Relaxed surfaces of S4AlGa2 (P-3m1)

Miller indices refer to the conventional cell with roughly a = 3.6 Å, c = 25.9 Å. A slab's termination, or an adsorbate's site, needn't be the most stable one. Unless it was free, the lattice is the bulk crystal's, which may come from another functional.

A (0001) slab (2 Al, 4 Ga and 8 S atoms), relaxed in r2SCAN+rVV10:
14
Lattice="3.5745 0 0 -1.7872 3.0956 0 0 0 36.5485" pbc="T T F"
S 1.787 1.032 6.97
Al 0 2.064 8.066
S 0 0 9.562
Ga 0 0 11.753
S 1.787 1.032 12.799
S 0 2.064 15.984
Ga 0 0 17.058
Ga 0 0 19.491
S 1.787 1.032 20.565
S 0 2.064 23.749
Ga 0 0 24.796
S 0 0 26.987
Al 1.787 1.032 28.482
S 0 2.064 29.578

A (0001) slab (4 Al, 8 Ga and 16 S atoms), relaxed in r2SCAN+rVV10 with the first 14 atoms held:
28
Lattice="3.5745 0 0 -1.7872 3.0956 0 0 0 62.3946" pbc="T T F"
Ga 0 0 19.491
S 1.787 1.032 20.565
S 0 2.064 23.749
Ga 0 0 24.796
S 0 0 26.987
Al 1.787 1.032 28.482
S 0 2.064 29.578
S 1.787 1.032 32.816
Al 0 2.064 33.912
S 0 0 35.408
Ga 0 0 37.599
S 1.787 1.032 38.645
S 0 2.064 41.83
Ga 0 0 42.904
S 1.787 1.032 6.97
Al 0 2.064 8.066
S 0 0 9.562
Ga 0 0 11.753
S 1.787 1.032 12.799
S 0 2.064 15.984
Ga 0 0 17.058
Ga 0 0 45.337
S 1.787 1.032 46.411
S 0 2.064 49.595
Ga 0 0 50.642
S 0 0 52.833
Al 1.787 1.032 54.328
S 0 2.064 55.425
